Relaxed structures: Pm-3m K3OI(110) on F-43m InP(110)

2 cells of K3OI(110) on 3 of InP(110), with [1-10] along [1-1-2]; the film is strained by −3.1% and −3.1% in the plane and +1.9% along its normal. The learned potential PET-MAD placed the film on the substrate, for up to three pairs of terminations. DFT then relaxed up to 6 Å on each side of the interface, with the rest of the substrate held and the rest of the film rigid, and the same atoms of each slab alone.

The interface (10 I, 33 In, 30 K, 10 O and 33 P atoms), relaxed in r2SCAN+rVV10:
116
Lattice="4.162 5.886 0 -8.3241 5.886 0 0 0 56" pbc="T T F"
P -2.083 4.235 6.978
P 2.079 4.235 6.978
P -2.083 10.121 6.978
In -4.165 5.468 7.639
In -0.003 5.468 7.639
In -4.165 11.354 7.639
In -2.078 2.93 9.199
In -6.24 8.816 9.199
In -2.078 8.816 9.199
P 0.002 1.466 9.299
P -4.16 7.352 9.299
P 0.002 7.352 9.299
P -2.08 4.383 11.332
P 2.082 4.383 11.332
P -2.08 10.269 11.332
In -4.16 5.865 11.393
In 0.002 5.865 11.393
In -4.16 11.752 11.393
P 0 1.472 13.439
In -2.081 2.943 13.439
In 2.081 2.943 13.439
P -4.162 7.357 13.439
P 0 7.357 13.439
In -2.081 8.829 13.439
In 0 0 15.52
P -6.243 4.414 15.52
P -2.081 4.415 15.52
P 2.081 4.415 15.52
In -4.162 5.886 15.52
In 0 5.886 15.52
P 0 1.472 17.601
In -2.081 2.943 17.601
In 2.081 2.943 17.601
P -4.162 7.357 17.601
P 0 7.357 17.601
In -2.081 8.829 17.601
In 0 0 19.682
P -6.243 4.414 19.682
P -2.081 4.415 19.682
P 2.081 4.415 19.682
In -4.162 5.886 19.682
In 0 5.886 19.682
P 0 1.472 21.763
In -2.081 2.943 21.763
In 2.081 2.943 21.763
P -4.162 7.357 21.763
P 0 7.357 21.763
In -2.081 8.829 21.763
In -4.176 5.873 23.834
In -0.002 5.854 23.799
In -4.164 11.748 23.821
P -2.089 4.392 23.858
P 2.079 4.375 23.889
P -2.092 10.265 23.879
P -0.01 7.394 25.841
P 0.011 1.446 25.922
P -4.178 7.332 25.948
In -2.062 2.938 25.972
In 2.079 2.949 26.04
In -2.106 8.849 26.032
In -0.023 5.508 27.456
In -4.195 5.418 27.599
In -4.162 11.374 27.633
P -2.072 4.225 28.171
P 2.035 4.292 28.248
P -2.114 10.077 28.297
K -4.607 8.161 30.46
K -0.521 4.859 30.877
K -1.278 8.423 31.65
K 2.827 5.441 31.779
O -3.641 9.518 32.227
I -3.533 5.362 32.331
O 0.512 6.584 32.274
I 0.75 2.244 32.422
K -2.519 2.289 33.956
K -6.665 5.159 33.98
K -0.412 5.282 34.248
K -4.552 8.178 34.179
K -3.589 5.17 35.934
K 0.577 2.213 35.954
O -1.51 3.695 36.038
O -5.667 6.628 36.046
I 2.675 5.189 36.078
I -1.487 8.141 36.097
K -2.543 2.229 37.913
K -6.705 5.172 37.913
K -0.463 5.172 37.913
K -4.625 8.115 37.913
I 0.578 2.229 39.807
I -3.584 5.172 39.807
K 2.659 5.172 39.807
O 0.578 6.643 39.807
K -1.503 8.115 39.807
O -3.584 9.586 39.807
K -2.543 2.229 41.703
K -6.705 5.172 41.703
K -0.463 5.172 41.703
K -4.625 8.115 41.703
K 0.578 2.229 43.597
O -1.503 3.7 43.597
K -3.584 5.172 43.597
I 2.659 5.172 43.597
O -5.665 6.643 43.597
I -1.503 8.115 43.597
K -0.423 5.227 45.391
K -4.585 8.17 45.391
K -2.481 2.321 45.625
K -6.643 5.264 45.625
O 0.536 6.583 47.338
O -3.626 9.526 47.338
I 0.692 2.39 47.377
I -3.47 5.333 47.377
K 2.856 5.451 47.407
K -1.306 8.394 47.407
K -0.441 5.205 49.023
K -4.603 8.148 49.023

The strained slab of Pm-3m K3OI(110) alone (10 I, 30 K and 10 O atoms), relaxed in r2SCAN+rVV10:
50
Lattice="4.162 5.886 0 -8.3241 5.886 0 0 0 32" pbc="T T F"
K -0.491 5.156 6.837
K -4.649 8.095 6.839
K 2.842 5.449 8.373
O 0.515 6.574 8.443
K -1.321 8.391 8.385
O -3.647 9.517 8.444
I 0.68 2.393 8.46
I -3.483 5.333 8.465
K -2.502 2.304 10.196
K -6.668 5.252 10.196
K -0.425 5.242 10.428
K -4.586 8.186 10.429
K 0.574 2.243 12.213
O -1.523 3.692 12.201
K -3.589 5.184 12.213
I 2.673 5.211 12.206
O -5.685 6.635 12.201
I -1.489 8.153 12.207
K -2.559 2.228 14.1
K -6.721 5.171 14.1
K -0.478 5.171 14.1
K -4.64 8.114 14.1
I 0.562 2.228 15.995
I -3.6 5.171 15.995
K 2.643 5.171 15.995
O 0.562 6.642 15.995
K -1.519 8.114 15.995
O -3.6 9.585 15.995
K -2.559 2.228 17.89
K -6.721 5.171 17.89
K -0.478 5.171 17.89
K -4.64 8.114 17.89
K 0.562 2.228 19.785
O -1.519 3.699 19.785
K -3.6 5.171 19.785
I 2.643 5.171 19.785
O -5.681 6.642 19.785
I -1.519 8.114 19.785
K -0.438 5.226 21.578
K -4.6 8.169 21.578
K -2.496 2.32 21.813
K -6.658 5.263 21.813
O 0.52 6.582 23.526
O -3.642 9.525 23.526
I 0.677 2.389 23.565
I -3.485 5.332 23.565
K 2.841 5.45 23.595
K -1.321 8.393 23.595
K -0.457 5.204 25.21
K -4.619 8.147 25.21
